Relaxed point defects in Li4BeO3 (P-1)

Each is one defect in a periodic cell, named by the atoms that it adds and removes. Nearby atoms may have rearranged, and its site needn't be the most stable one. Unless it was free, the lattice is the bulk crystal's, which may come from another functional.

One Be vacancy (Be15Li64O48, net moment 2 μB), relaxed in r2SCAN:
127
Lattice="-4.5628 9.7119 0.0089 0.0948 -17.487 5.9886 9.0797 1.9329 6.0052" pbc="T T T"
Be -1.238 1.942 1.01
Be -3.536 6.783 1.011
Li 1.23 -0.826 2.025
Li -1.059 4.039 2.03
O 1.926 -2.579 2.292
O -0.331 2.298 2.303
Li 1.176 -4.28 2.856
Li -1.086 0.621 2.885
Li 3.427 0.646 2.908
Li 1.026 5.549 2.914
Li -1.12 -3.545 3.115
Li -3.396 1.316 3.107
Li 1.138 1.324 3.116
Li -1.203 6.191 3.146
O 2.489 4.404 3.507
O -1.881 -5.217 3.713
O -4.16 -0.364 3.684
O 0.371 -0.357 3.69
O -1.9 4.497 3.701
O 0.325 9.351 3.704
Li -1.166 -6.965 3.961
Li -3.464 -2.122 3.959
Li 1.066 -2.109 3.954
Li -1.193 2.754 3.971
Li 3.395 2.809 4.043
Li 1.048 7.617 4.004
O 0.094 -13.392 4.618
O -2.176 -8.516 4.633
O 0.082 -3.675 4.624
O -2.201 1.181 4.625
O 2.331 1.192 4.63
O 0.06 6.045 4.631
O 2.296 10.867 4.645
Li -0.968 -9.984 4.88
Li -3.268 -5.144 4.902
Li 1.299 -5.141 4.907
Li -0.999 -0.286 4.904
Li 3.527 -0.284 4.91
Li 5.632 4.531 4.865
Li 3.488 9.358 4.907
Be 1.302 -9.729 4.966
Be -0.973 -4.874 4.988
Be 3.59 -4.883 4.977
Be 1.271 -0.005 4.976
Be 5.793 -0.031 4.988
Li 1.41 4.644 5.011
O -0.164 -15.927 5.65
O 2.09 -11.069 5.65
O -0.182 -6.212 5.666
O 4.347 -6.21 5.662
O 2.059 -1.353 5.655
O 6.563 -1.386 5.657
O 4.34 3.417 5.745
Li -1.05 -12.443 5.836
Li -3.331 -7.573 5.848
Li 1.202 -7.591 5.839
Li -1.086 -2.717 5.822
Li 3.445 -2.735 5.849
Li 1.171 2.152 5.834
Li 3.363 6.758 5.81
Li 5.721 2.086 5.87
Li 1.203 -12.828 6.149
Li 3.458 -7.965 6.138
Li 1.18 -3.114 6.133
Li 5.663 6.583 6.14
Li -1.074 -7.968 6.151
Li 5.666 -3.119 6.215
Li 3.413 1.735 6.186
Li 7.954 1.707 6.163
O 0.309 -9.344 6.323
O -1.96 -4.484 6.347
O 2.564 -4.487 6.338
O 0.274 0.369 6.332
O 4.806 0.356 6.346
O 7.038 5.22 6.346
O 4.766 10.059 6.346
O 2.39 5.27 6.539
Be 3.277 3.96 6.948
Be 1.096 -10.684 6.998
Be -1.171 -5.837 7.02
Be 3.346 -5.834 7.015
Be 1.063 -0.969 6.995
Be 5.584 -0.983 7.02
Li 1.129 -15.261 7.082
Li -1.166 -10.411 7.078
Li 3.366 -10.4 7.087
Li 1.101 -5.565 7.089
Li 5.589 -5.562 7.132
Li 7.845 -0.794 7.051
Li 3.336 -0.696 7.089
Li 5.583 4.149 7.09
O 4.508 7.499 7.348
O 0.031 -11.877 7.353
O -2.232 -7.024 7.375
O 2.291 -7.039 7.363
O 0.014 -2.171 7.351
O 4.505 -2.163 7.392
O 2.239 2.682 7.367
O 6.801 2.671 7.386
Li 3.647 -13.472 7.929
Li 1.28 -8.597 8.028
Li 5.793 -8.571 7.986
Li 3.514 -3.754 8.038
Li 8.012 -3.749 8.031
Li 5.805 1.104 8.041
O 4.302 -15.19 8.301
O 1.991 -10.343 8.302
O 4.218 -5.492 8.325
O 6.502 -0.651 8.301
O 1.966 -0.617 8.292
O 4.225 4.236 8.303
Li 8.032 -7.149 8.821
Li 5.78 -12.003 8.85
Li 3.486 -7.158 8.891
Li 5.747 -2.34 8.864
Li 3.434 -11.358 9.085
Li 1.193 -6.47 9.12
Li 5.719 -6.449 9.118
Li 3.441 -1.63 9.106
O 7.196 -13.002 9.693
O 4.963 -8.129 9.684
Li 5.788 -9.785 9.925
Li 3.367 -5.031 9.985
O 4.72 -11.376 10.477
Be 8.093 -12.65 10.981
Be 5.845 -7.775 10.992
O 6.645 -9.139 11.637
